Relaxed structures from a DFT study of CH3O adsorbed on Si-terminated tetragonal MoSi2(112)

They can include metastable forms and reference structures, such as a clean host or a free molecule. Learned potentials proposed many of the starting structures, and made any amorphous part.

A slab (CH3Mo24OSi60), relaxed in rev-vdW-DF2 with the first 48 atoms held:
89
Lattice="12.8556 0 0 -3.222 9.6417 0 0 0 25" pbc="T T F"
Si 3.178 3.18 6
Si 9.606 3.18 6
Si -0.039 6.394 6
Si 6.389 6.394 6
Si 3.172 9.608 6
Si 9.6 9.608 6
Si 5.609 2.397 6.673
Si 12.036 2.397 6.673
Si 2.392 5.611 6.673
Si 8.82 5.611 6.673
Si -0.825 8.825 6.673
Si 5.603 8.825 6.673
Mo 1.581 1.583 7.321
Mo 8.009 1.583 7.321
Mo 4.793 4.797 7.321
Mo 11.22 4.797 7.321
Mo 1.576 8.011 7.321
Mo 8.004 8.011 7.321
Si 3.982 0.769 7.968
Si 10.41 0.769 7.968
Si 0.765 3.983 7.968
Si 7.193 3.983 7.968
Si 3.977 7.197 7.968
Si 10.404 7.197 7.968
Si 3.196 3.199 8.641
Si 9.624 3.199 8.641
Si -0.02 6.413 8.641
Si 6.407 6.413 8.641
Si 3.191 9.627 8.641
Si 9.619 9.627 8.641
Mo 5.597 2.385 9.289
Mo 12.024 2.385 9.289
Mo 2.38 5.599 9.289
Mo 8.808 5.599 9.289
Mo -0.836 8.813 9.289
Mo 5.591 8.813 9.289
Si 1.57 1.571 9.937
Si 7.997 1.571 9.937
Si 4.781 4.785 9.937
Si 11.209 4.785 9.937
Si 1.564 7.999 9.937
Si 7.992 7.999 9.937
Si 4 0.787 10.609
Si 10.428 0.787 10.609
Si 0.784 4.001 10.609
Si 7.212 4.001 10.609
Si 3.995 7.215 10.609
Si 10.423 7.215 10.609
Mo 3.189 3.19 11.261
Mo 9.617 3.189 11.262
Mo -0.027 6.403 11.262
Mo 6.407 6.401 11.256
Mo 3.18 9.623 11.258
Mo 9.613 9.618 11.261
Si 5.607 2.406 11.844
Si 12.035 2.405 11.847
Si 8.816 5.619 11.846
Si -0.825 8.832 11.846
Si 5.609 8.832 11.842
Si 2.398 5.614 11.852
Si 1.595 1.571 12.728
Si 8.014 1.57 12.728
Si 11.229 4.783 12.725
Si 1.592 7.99 12.742
Si 8.01 7.999 12.736
Si 4.791 4.792 12.769
Mo 4.015 7.228 13.149
Mo 4.024 0.807 13.169
Mo 10.45 0.807 13.173
Mo 0.806 4.021 13.166
Mo 7.233 4.019 13.166
Mo -2.408 7.234 13.165
Si 3.203 3.173 13.848
Si 9.644 3.146 13.861
Si 0.004 6.348 13.857
Si 6.423 6.369 13.858
Si 3.207 9.573 13.859
Si 9.643 9.572 13.857
Si -0.589 2.301 14.312
Si 5.783 2.326 14.313
Si 9.03 5.514 14.315
Si -0.591 8.71 14.313
Si 5.75 8.754 14.305
Si 2.597 5.571 14.47
O 2.568 5.64 16.125
H 2.153 3.717 16.842
H 0.749 4.827 16.764
C 1.829 4.764 16.977
H 2.017 5.071 18.014

A slab (CH3Mo24OSi60), relaxed in rev-vdW-DF2 with the first 48 atoms held:
89
Lattice="12.8556 0 0 -3.222 9.6417 0 0 0 25" pbc="T T F"
Si 3.178 3.18 6
Si 9.606 3.18 6
Si -0.039 6.394 6
Si 6.389 6.394 6
Si 3.172 9.608 6
Si 9.6 9.608 6
Si 5.609 2.397 6.673
Si 12.036 2.397 6.673
Si 2.392 5.611 6.673
Si 8.82 5.611 6.673
Si -0.825 8.825 6.673
Si 5.603 8.825 6.673
Mo 1.581 1.583 7.321
Mo 8.009 1.583 7.321
Mo 4.793 4.797 7.321
Mo 11.22 4.797 7.321
Mo 1.576 8.011 7.321
Mo 8.004 8.011 7.321
Si 3.982 0.769 7.968
Si 10.41 0.769 7.968
Si 0.765 3.983 7.968
Si 7.193 3.983 7.968
Si 3.977 7.197 7.968
Si 10.404 7.197 7.968
Si 3.196 3.199 8.641
Si 9.624 3.199 8.641
Si -0.02 6.413 8.641
Si 6.407 6.413 8.641
Si 3.191 9.627 8.641
Si 9.619 9.627 8.641
Mo 5.597 2.385 9.289
Mo 12.024 2.385 9.289
Mo 2.38 5.599 9.289
Mo 8.808 5.599 9.289
Mo -0.836 8.813 9.289
Mo 5.591 8.813 9.289
Si 1.57 1.571 9.937
Si 7.997 1.571 9.937
Si 4.781 4.785 9.937
Si 11.209 4.785 9.937
Si 1.564 7.999 9.937
Si 7.992 7.999 9.937
Si 4 0.787 10.609
Si 10.428 0.787 10.609
Si 0.784 4.001 10.609
Si 7.212 4.001 10.609
Si 3.995 7.215 10.609
Si 10.423 7.215 10.609
Mo 3.19 3.191 11.261
Mo 9.613 3.195 11.258
Mo -0.028 6.403 11.262
Mo 6.4 6.404 11.261
Mo 3.184 9.617 11.262
Mo 9.618 9.614 11.256
Si 5.608 2.405 11.846
Si 12.043 2.405 11.842
Si 2.39 5.619 11.847
Si 8.818 5.621 11.844
Si -0.829 8.833 11.846
Si 5.609 8.827 11.852
Si 1.588 1.571 12.735
Si 8.025 1.562 12.742
Si 4.807 4.784 12.728
Si 11.225 4.784 12.727
Si 1.584 7.997 12.724
Si 8.002 8.005 12.769
Mo 10.449 0.8 13.149
Mo 4.025 0.806 13.165
Mo 0.806 4.021 13.173
Mo 7.235 4.021 13.169
Mo -2.411 7.233 13.167
Mo 4.017 7.235 13.166
Si 6.414 6.386 13.849
Si 3.22 3.144 13.858
Si 9.641 3.143 13.859
Si -0.001 6.358 13.861
Si 3.214 9.561 13.856
Si 9.635 9.582 13.857
Si -0.67 2.323 14.305
Si 5.845 2.28 14.312
Si 2.625 5.513 14.312
Si 8.999 5.536 14.312
Si -0.609 8.725 14.315
Si 5.809 8.784 14.47
O 5.778 8.854 16.126
H 5.33 6.934 16.828
H 3.95 8.075 16.779
C 5.031 7.986 16.978
H 5.239 8.278 18.015

A slab (CH3Mo24OSi60), relaxed in rev-vdW-DF2 with the first 48 atoms held:
89
Lattice="12.8556 0 0 -3.222 9.6417 0 0 0 25" pbc="T T F"
Si 3.178 3.18 6
Si 9.606 3.18 6
Si -0.039 6.394 6
Si 6.389 6.394 6
Si 3.172 9.608 6
Si 9.6 9.608 6
Si 5.609 2.397 6.673
Si 12.036 2.397 6.673
Si 2.392 5.611 6.673
Si 8.82 5.611 6.673
Si -0.825 8.825 6.673
Si 5.603 8.825 6.673
Mo 1.581 1.583 7.321
Mo 8.009 1.583 7.321
Mo 4.793 4.797 7.321
Mo 11.22 4.797 7.321
Mo 1.576 8.011 7.321
Mo 8.004 8.011 7.321
Si 3.982 0.769 7.968
Si 10.41 0.769 7.968
Si 0.765 3.983 7.968
Si 7.193 3.983 7.968
Si 3.977 7.197 7.968
Si 10.404 7.197 7.968
Si 3.196 3.199 8.641
Si 9.624 3.199 8.641
Si -0.02 6.413 8.641
Si 6.407 6.413 8.641
Si 3.191 9.627 8.641
Si 9.619 9.627 8.641
Mo 5.597 2.385 9.289
Mo 12.024 2.385 9.289
Mo 2.38 5.599 9.289
Mo 8.808 5.599 9.289
Mo -0.836 8.813 9.289
Mo 5.591 8.813 9.289
Si 1.57 1.571 9.937
Si 7.997 1.571 9.937
Si 4.781 4.785 9.937
Si 11.209 4.785 9.937
Si 1.564 7.999 9.937
Si 7.992 7.999 9.937
Si 4 0.787 10.609
Si 10.428 0.787 10.609
Si 0.784 4.001 10.609
Si 7.212 4.001 10.609
Si 3.995 7.215 10.609
Si 10.423 7.215 10.609
Mo 3.19 3.191 11.26
Mo 9.613 3.195 11.258
Mo -0.027 6.403 11.262
Mo 6.4 6.404 11.261
Mo 3.184 9.617 11.262
Mo 9.618 9.614 11.255
Si 5.609 2.404 11.846
Si 12.042 2.402 11.844
Si 2.389 5.619 11.847
Si 8.817 5.62 11.844
Si -0.828 8.834 11.846
Si 5.608 8.831 11.853
Si 1.588 1.571 12.736
Si 8.026 1.559 12.745
Si 4.806 4.783 12.727
Si 11.226 4.784 12.725
Si 1.585 7.996 12.724
Si 8.003 8.005 12.765
Mo 10.451 0.8 13.147
Mo 4.025 0.806 13.165
Mo 0.806 4.021 13.172
Mo 7.235 4.022 13.172
Mo -2.411 7.232 13.167
Mo 4.017 7.235 13.167
Si 6.416 6.38 13.847
Si 3.22 3.143 13.858
Si 9.643 3.143 13.857
Si 0 6.357 13.861
Si 3.215 9.557 13.859
Si 9.636 9.582 13.857
Si -0.67 2.324 14.308
Si 5.846 2.277 14.313
Si 2.628 5.511 14.312
Si 9.004 5.533 14.313
Si -0.605 8.722 14.313
Si 5.825 8.738 14.464
O 5.731 8.726 16.122
H 10.135 0.758 16.583
C 9.272 0.189 16.969
H 8.407 0.869 17.049
H 6.29 9.433 17.964

A slab (CH3Mo24OSi60), relaxed in rev-vdW-DF2 with the first 48 atoms held:
89
Lattice="12.8556 0 0 -3.222 9.6417 0 0 0 25" pbc="T T F"
Si 3.178 3.18 6
Si 9.606 3.18 6
Si -0.039 6.394 6
Si 6.389 6.394 6
Si 3.172 9.608 6
Si 9.6 9.608 6
Si 5.609 2.397 6.673
Si 12.036 2.397 6.673
Si 2.392 5.611 6.673
Si 8.82 5.611 6.673
Si -0.825 8.825 6.673
Si 5.603 8.825 6.673
Mo 1.581 1.583 7.321
Mo 8.009 1.583 7.321
Mo 4.793 4.797 7.321
Mo 11.22 4.797 7.321
Mo 1.576 8.011 7.321
Mo 8.004 8.011 7.321
Si 3.982 0.769 7.968
Si 10.41 0.769 7.968
Si 0.765 3.983 7.968
Si 7.193 3.983 7.968
Si 3.977 7.197 7.968
Si 10.404 7.197 7.968
Si 3.196 3.199 8.641
Si 9.624 3.199 8.641
Si -0.02 6.413 8.641
Si 6.407 6.413 8.641
Si 3.191 9.627 8.641
Si 9.619 9.627 8.641
Mo 5.597 2.385 9.289
Mo 12.024 2.385 9.289
Mo 2.38 5.599 9.289
Mo 8.808 5.599 9.289
Mo -0.836 8.813 9.289
Mo 5.591 8.813 9.289
Si 1.57 1.571 9.937
Si 7.997 1.571 9.937
Si 4.781 4.785 9.937
Si 11.209 4.785 9.937
Si 1.564 7.999 9.937
Si 7.992 7.999 9.937
Si 4 0.787 10.609
Si 10.428 0.787 10.609
Si 0.784 4.001 10.609
Si 7.212 4.001 10.609
Si 3.995 7.215 10.609
Si 10.423 7.215 10.609
Mo 3.189 3.19 11.261
Mo 9.617 3.189 11.262
Mo -0.028 6.403 11.263
Mo 6.407 6.401 11.256
Mo 3.18 9.622 11.258
Mo 9.613 9.619 11.261
Si 5.606 2.407 11.844
Si 12.034 2.405 11.847
Si 8.816 5.62 11.846
Si -0.825 8.833 11.846
Si 5.609 8.832 11.842
Si 2.398 5.614 11.852
Si 1.596 1.57 12.728
Si 8.014 1.57 12.727
Si 11.229 4.783 12.724
Si 1.592 7.99 12.742
Si 8.01 7.999 12.735
Si 4.791 4.791 12.768
Mo 4.016 7.228 13.149
Mo 4.024 0.807 13.169
Mo 10.45 0.807 13.173
Mo 0.806 4.021 13.166
Mo 7.233 4.019 13.167
Mo -2.408 7.234 13.166
Si 3.203 3.172 13.848
Si 9.644 3.144 13.861
Si 0.004 6.347 13.857
Si 6.423 6.368 13.858
Si 3.208 9.571 13.859
Si 9.642 9.572 13.858
Si -0.586 2.299 14.312
Si 5.789 2.321 14.312
Si 9.035 5.511 14.315
Si -0.587 8.707 14.312
Si 5.753 8.751 14.305
Si 2.6 5.568 14.47
O 2.572 5.636 16.126
H 2.14 3.706 16.814
H 0.755 4.842 16.794
C 1.839 4.756 16.978
H 2.059 5.038 18.016

A slab (CH3Mo24OSi60), relaxed in rev-vdW-DF2 with the first 48 atoms held:
89
Lattice="12.8556 0 0 -3.222 9.6417 0 0 0 25" pbc="T T F"
Si 3.178 3.18 6
Si 9.606 3.18 6
Si -0.039 6.394 6
Si 6.389 6.394 6
Si 3.172 9.608 6
Si 9.6 9.608 6
Si 5.609 2.397 6.673
Si 12.036 2.397 6.673
Si 2.392 5.611 6.673
Si 8.82 5.611 6.673
Si -0.825 8.825 6.673
Si 5.603 8.825 6.673
Mo 1.581 1.583 7.321
Mo 8.009 1.583 7.321
Mo 4.793 4.797 7.321
Mo 11.22 4.797 7.321
Mo 1.576 8.011 7.321
Mo 8.004 8.011 7.321
Si 3.982 0.769 7.968
Si 10.41 0.769 7.968
Si 0.765 3.983 7.968
Si 7.193 3.983 7.968
Si 3.977 7.197 7.968
Si 10.404 7.197 7.968
Si 3.196 3.199 8.641
Si 9.624 3.199 8.641
Si -0.02 6.413 8.641
Si 6.407 6.413 8.641
Si 3.191 9.627 8.641
Si 9.619 9.627 8.641
Mo 5.597 2.385 9.289
Mo 12.024 2.385 9.289
Mo 2.38 5.599 9.289
Mo 8.808 5.599 9.289
Mo -0.836 8.813 9.289
Mo 5.591 8.813 9.289
Si 1.57 1.571 9.937
Si 7.997 1.571 9.937
Si 4.781 4.785 9.937
Si 11.209 4.785 9.937
Si 1.564 7.999 9.937
Si 7.992 7.999 9.937
Si 4 0.787 10.609
Si 10.428 0.787 10.609
Si 0.784 4.001 10.609
Si 7.212 4.001 10.609
Si 3.995 7.215 10.609
Si 10.423 7.215 10.609
Mo 3.189 3.189 11.262
Mo 9.616 3.19 11.259
Mo -0.021 6.401 11.255
Mo 6.4 6.403 11.261
Mo 3.185 9.619 11.261
Mo 9.608 9.623 11.258
Si 5.606 2.405 11.846
Si 12.034 2.407 11.844
Si 2.387 5.62 11.846
Si 8.828 5.615 11.849
Si -0.82 8.831 11.844
Si 5.603 8.832 11.846
Si 1.586 1.571 12.728
Si 8.024 1.571 12.726
Si 4.801 4.782 12.725
Si 1.582 8 12.735
Si 8.019 7.988 12.743
Si 11.214 4.791 12.776
Mo -2.413 7.229 13.147
Mo 4.023 0.808 13.172
Mo 10.451 0.807 13.169
Mo 0.805 4.019 13.167
Mo 7.237 4.024 13.171
Mo 4.02 7.234 13.165
Si 9.63 3.17 13.849
Si 3.216 3.144 13.861
Si 6.428 6.348 13.856
Si -0.004 6.37 13.855
Si 3.215 9.572 13.858
Si 9.635 9.575 13.857
Si -0.648 2.33 14.315
Si 5.846 2.298 14.31
Si 2.61 5.509 14.314
Si 5.841 8.708 14.312
Si -0.678 8.754 14.308
Si 8.999 5.56 14.464
O 8.901 5.555 16.121
H 9.98 7.306 16.554
C 9.721 6.329 16.998
H 10.65 5.784 17.227
H 9.159 6.491 17.928
